Relaxed structures: Pnma CaTiO3(001) on Pnnm RuSb2(110)

2 cells of CaTiO3(001) on 3 of RuSb2(110), with [1-10] along [1-11]; the film is strained by +2.7% and +1.0% in the plane and −1.3% along its normal. The learned potential PET-MAD placed the film on the substrate, for up to three pairs of terminations. DFT then relaxed up to 6 Å on each side of the interface, with the rest of the substrate held and the rest of the film rigid, and the same atoms of each slab alone.

The interface (28 Ca, 84 O, 30 Ru, 60 Sb and 28 Ti atoms), relaxed in r2SCAN+rVV10:
230
Lattice="3.2012 8.9645 0 -9.6037 0 0 0 0 53.76" pbc="T T F"
Sb -6.402 3.891 6.589
Sb -3.2 3.891 6.589
Sb 0.001 3.891 6.589
Sb -4.799 8.887 7.533
Sb -1.598 8.887 7.533
Sb 1.603 8.887 7.533
Ru -8.003 2.451 8.218
Ru -4.802 2.451 8.218
Ru -1.601 2.451 8.218
Ru -6.402 6.933 8.305
Ru -3.201 6.933 8.305
Ru 0 6.933 8.305
Sb -4.798 4.994 9.115
Sb -1.597 4.994 9.115
Sb 1.604 4.994 9.115
Sb -6.401 1.89 10.279
Sb -3.199 1.89 10.279
Sb 0.002 1.89 10.279
Sb -6.402 8.002 10.677
Sb -3.201 8.002 10.677
Sb 0 8.002 10.677
Sb -4.802 4.89 11.945
Sb -1.601 4.89 11.945
Sb 1.601 4.89 11.945
Ru -6.403 2.922 12.731
Ru -3.201 2.922 12.731
Ru 0 2.922 12.731
Ru -4.802 7.405 12.731
Ru -1.601 7.405 12.731
Ru 1.601 7.405 12.731
Sb -8.003 0.955 13.516
Sb -4.802 0.955 13.516
Sb -1.601 0.955 13.516
Sb -6.402 6.853 14.776
Sb -3.201 6.853 14.776
Sb 0 6.853 14.776
Sb -6.403 3.994 15.137
Sb -3.201 3.994 15.137
Sb 0 3.994 15.137
Sb -8.003 0.928 16.397
Sb -4.802 0.928 16.397
Sb -1.601 0.928 16.397
Ru -8.003 3.442 17.183
Ru -4.802 3.442 17.183
Ru -1.601 3.442 17.183
Ru -6.403 7.925 17.183
Ru -3.201 7.925 17.183
Ru 0 7.925 17.183
Sb -4.802 5.957 17.968
Sb -1.601 5.957 17.968
Sb 1.601 5.957 17.968
Sb -6.403 2.891 19.228
Sb -3.201 2.891 19.228
Sb 0 2.891 19.228
Sb -6.403 0.032 19.589
Sb -3.201 0.032 19.589
Sb 0 0.032 19.589
Sb -4.802 5.93 20.849
Sb -1.601 5.93 20.849
Sb 1.601 5.93 20.849
Ru -6.403 3.962 21.635
Ru -3.201 3.962 21.635
Ru 0 3.962 21.635
Ru -4.802 8.445 21.635
Ru -1.601 8.445 21.635
Ru 1.601 8.445 21.635
Sb -8.003 1.994 22.42
Sb -4.802 1.994 22.42
Sb -1.601 1.994 22.42
Sb -6.395 7.833 23.672
Sb -0.012 7.833 23.669
Sb -3.218 7.902 23.738
Sb -6.361 4.994 24.045
Sb -3.223 5.026 24.115
Sb -0.021 4.98 24.053
Sb -8.147 1.839 25.162
Sb -4.706 1.861 25.219
Sb -1.599 1.942 25.379
Ru -7.965 4.343 25.966
Ru -6.409 8.838 26.014
Ru 0.061 8.857 26.009
Ru -6.467 0.086 26.128
Ru -4.796 4.367 26.133
Ru -1.648 4.525 26.235
Sb 1.589 6.893 26.783
Sb -1.67 7.109 26.99
Sb -4.892 6.961 27.2
Sb -6.552 2.644 27.489
Sb -3.238 3.503 28.016
Sb 0.231 4.605 28.029
O -1.364 7.229 29.097
O -0.691 0.555 29.44
O -7.315 2.613 29.466
O -3.782 4.916 29.513
Ca 1.478 7.45 30.106
O -6.593 5.139 30.192
Ca -8.105 0.487 30.302
O -3.319 0.48 30.308
Ti -4.857 6.136 30.438
Ti -1.645 1.617 30.461
Ti -8.085 3.988 30.547
Ca -1.648 5.061 30.513
Ti -1.672 8.439 30.493
Ca -5.124 3.086 30.64
O -3.56 7.474 30.701
O -0.272 3.009 30.755
O -5.821 0.977 31.321
O 0.603 5.558 31.374
O -6.169 7.484 31.376
O -2.946 2.995 31.454
O -4.557 5.194 32.026
O -1.079 7.614 31.987
O -1.302 0.771 32.07
O -7.321 3.268 32.058
O -8.233 0.698 32.653
O -1.828 5.147 32.764
Ca -3.451 0.752 32.987
Ti -3.288 3.918 33.045
Ca -6.67 5.351 33.021
Ti -6.509 8.448 32.996
Ti -6.549 1.663 33.064
Ca -0.019 2.611 33.117
Ti -0.105 6.19 33.075
Ca -3.237 7.08 33.101
O -4.91 2.694 33.33
O 1.462 7.263 33.378
O -5.866 0.21 34.082
O -2.194 2.79 34.123
O 0.57 4.721 34.086
O -5.407 7.283 34.087
O -0.566 0.567 34.606
O -7.452 2.438 34.599
O -3.805 5.031 34.617
O -1.038 6.954 34.604
O -3.29 0.488 35.302
O -6.491 4.971 35.302
Ca -8.01 0.375 35.625
Ca -1.608 4.857 35.625
Ti -1.751 1.694 35.681
Ca -5.096 3.013 35.739
Ti -8.154 3.935 35.681
Ti -4.952 6.176 35.681
Ca 1.307 7.496 35.739
Ti -1.751 8.417 35.681
O -0.208 2.902 36.061
O -3.409 7.385 36.061
O -5.641 0.935 36.775
O -2.928 2.829 36.775
O 0.761 5.417 36.775
O -6.129 7.311 36.775
O -1.328 0.586 37.232
O -7.244 3.175 37.237
O -4.529 5.068 37.232
O -0.841 7.658 37.237
O -8.211 0.662 37.949
O -1.809 5.144 37.949
Ca -3.494 0.772 38.273
Ti -6.553 1.694 38.328
Ti -3.352 3.935 38.329
Ca -6.695 5.254 38.273
Ti -0.15 6.177 38.328
Ti -6.553 8.417 38.329
Ca -0.007 2.617 38.386
Ca -3.208 7.099 38.386
O -4.89 2.73 38.708
O 1.512 7.212 38.708
O -5.858 0.214 39.421
O -2.172 2.805 39.423
O 0.545 4.696 39.421
O -5.374 7.287 39.423
O -0.57 0.566 39.879
O -7.458 2.456 39.884
O -3.771 5.048 39.879
O -1.055 6.938 39.884
O -3.29 0.488 40.597
O -6.491 4.971 40.597
Ca -8.01 0.375 40.92
Ca -1.608 4.857 40.92
Ti -1.751 1.694 40.976
Ca -5.096 3.013 41.033
Ti -8.154 3.935 40.976
Ti -4.952 6.176 40.976
Ca 1.307 7.496 41.033
Ti -1.751 8.417 40.976
O -0.208 2.902 41.355
O -3.409 7.385 41.355
O -5.641 0.935 42.069
O -2.928 2.829 42.07
O 0.761 5.417 42.069
O -6.129 7.311 42.07
O -1.326 0.589 42.534
O -7.233 3.175 42.533
O -4.527 5.071 42.534
O -0.831 7.657 42.533
O -8.217 0.687 43.275
O -1.815 5.17 43.275
Ca -3.513 0.786 43.553
Ti -6.618 1.732 43.644
Ca -0.029 2.619 43.649
Ca -6.714 5.268 43.553
Ti -0.215 6.214 43.644
Ca -3.231 7.101 43.649
Ti -3.425 3.966 43.657
Ti 2.978 8.448 43.657
O -4.859 2.707 43.984
O 1.543 7.19 43.984
O -5.745 0.163 44.603
O -2.164 2.678 44.606
O 0.658 4.645 44.603
O -5.365 7.16 44.606
O -0.6 0.413 45.227
O -7.293 2.44 45.23
O -3.801 4.895 45.227
O -0.89 6.922 45.23
O -3.247 0.441 46.175
Ti -1.878 1.928 46.223
Ti 1.26 4.121 46.224
O -6.448 4.923 46.175
Ti -5.08 6.41 46.223
Ti -1.942 8.603 46.224
Ca -5.064 2.963 46.27
Ca 1.339 7.446 46.27
Ca -8.226 0.675 46.458
Ca -1.823 5.157 46.458
O -0.041 2.672 46.576
O -3.242 7.154 46.576
O -5.902 0.905 47.166
O -2.804 3.076 47.168
O 0.5 5.387 47.166
O -6.005 7.558 47.168

The strained slab of Pnma CaTiO3(001) alone (28 Ca, 84 O and 28 Ti atoms), relaxed in r2SCAN+rVV10:
140
Lattice="3.2012 8.9645 0 -9.6037 0 0 0 0 30.72" pbc="T T F"
O -0.749 0.33 6.52
O -7.246 2.504 6.525
O -3.95 4.812 6.52
O -0.844 6.986 6.525
O -3.503 0.733 7.145
O -6.705 5.216 7.144
Ca -4.928 2.736 7.255
Ca 1.474 7.219 7.255
Ca -8.087 0.439 7.432
Ca -1.685 4.921 7.432
Ti -1.666 1.476 7.474
O -0.286 2.951 7.534
Ti -8.006 3.764 7.474
Ti -4.868 5.958 7.474
O -3.488 7.433 7.534
Ti -1.604 8.246 7.475
O -5.863 0.949 8.451
O -2.925 2.998 8.452
O 0.539 5.432 8.451
O -6.126 7.48 8.452
O -1.372 0.719 9.087
O -7.398 3.232 9.091
O -4.574 5.201 9.087
O -0.995 7.714 9.091
O -8.287 0.698 9.715
O -1.885 5.181 9.715
Ca -3.506 0.775 10.04
Ti -3.309 3.908 10.041
Ca -6.708 5.258 10.04
Ti -6.51 8.39 10.041
Ti -6.523 1.657 10.053
Ca -0.023 2.609 10.129
Ti -0.121 6.139 10.053
Ca -3.225 7.091 10.129
O -4.923 2.708 10.399
O 1.479 7.191 10.399
O -5.9 0.215 11.141
O -2.203 2.799 11.136
O 0.502 4.698 11.141
O -5.405 7.281 11.137
O -0.613 0.548 11.64
O -7.491 2.458 11.638
O -3.814 5.03 11.64
O -1.088 6.94 11.639
O -3.308 0.471 12.328
O -6.51 4.953 12.328
Ca -8.029 0.358 12.65
Ti -1.77 1.677 12.707
Ti -8.172 3.918 12.707
Ca -1.626 4.84 12.65
Ti -4.971 6.159 12.707
Ti -1.77 8.4 12.707
Ca -5.114 2.996 12.764
Ca 1.288 7.478 12.764
O -0.227 2.885 13.086
O -3.428 7.367 13.086
O -5.66 0.918 13.8
O -2.946 2.812 13.801
O 0.743 5.4 13.8
O -6.147 7.294 13.801
O -1.347 0.568 14.257
O -7.262 3.158 14.262
O -4.548 5.051 14.257
O -0.86 7.64 14.262
O -8.23 0.645 14.975
O -1.827 5.127 14.975
Ca -3.513 0.754 15.298
Ca -6.714 5.237 15.298
Ti -6.572 1.677 15.354
Ca -0.026 2.6 15.411
Ti -3.37 3.917 15.354
Ti -0.169 6.159 15.354
Ca -3.227 7.082 15.411
Ti -6.571 8.4 15.354
O -4.909 2.713 15.733
O 1.494 7.195 15.733
O -5.876 0.197 16.447
O -2.191 2.788 16.449
O 0.526 4.679 16.447
O -5.392 7.27 16.449
O -0.588 0.549 16.904
O -7.476 2.438 16.91
O -3.79 5.031 16.904
O -1.074 6.921 16.91
O -3.308 0.471 17.622
O -6.51 4.953 17.622
Ca -8.029 0.358 17.945
Ca -1.626 4.84 17.945
Ti -1.77 1.677 18.001
Ti -8.172 3.918 18.001
Ti -4.971 6.159 18.001
Ti -1.77 8.4 18.001
Ca -5.114 2.996 18.059
Ca 1.288 7.478 18.059
O -0.227 2.885 18.381
O -3.428 7.367 18.381
O -5.66 0.918 19.095
O -2.946 2.812 19.095
O 0.743 5.4 19.095
O -6.147 7.294 19.095
O -1.344 0.572 19.56
O -7.252 3.158 19.559
O -4.545 5.054 19.56
O -0.849 7.64 19.559
O -8.236 0.67 20.3
O -1.833 5.153 20.3
Ca -3.531 0.768 20.579
Ca -6.732 5.251 20.579
Ti -6.636 1.715 20.669
Ca -0.048 2.602 20.675
Ti -3.443 3.949 20.683
Ti -0.234 6.197 20.669
Ca -3.249 7.084 20.675
Ti 2.959 8.431 20.683
O -4.878 2.69 21.009
O 1.525 7.172 21.009
O -5.763 0.146 21.628
O -2.182 2.661 21.632
O 0.639 4.628 21.628
O -5.384 7.143 21.632
O -0.619 0.396 22.252
O -7.311 2.423 22.256
O -3.82 4.878 22.252
O -0.909 6.905 22.256
O -3.265 0.423 23.2
Ti -1.897 1.911 23.248
Ti 1.241 4.104 23.249
O -6.467 4.906 23.2
Ti -5.098 6.393 23.248
Ti -1.96 8.586 23.249
Ca -5.082 2.946 23.296
Ca 1.32 7.428 23.296
Ca -8.244 0.658 23.484
Ca -1.842 5.14 23.484
O -0.059 2.654 23.601
O -3.26 7.137 23.601
O -5.921 0.888 24.192
O -2.822 3.059 24.194
O 0.481 5.37 24.192
O -6.023 7.541 24.194
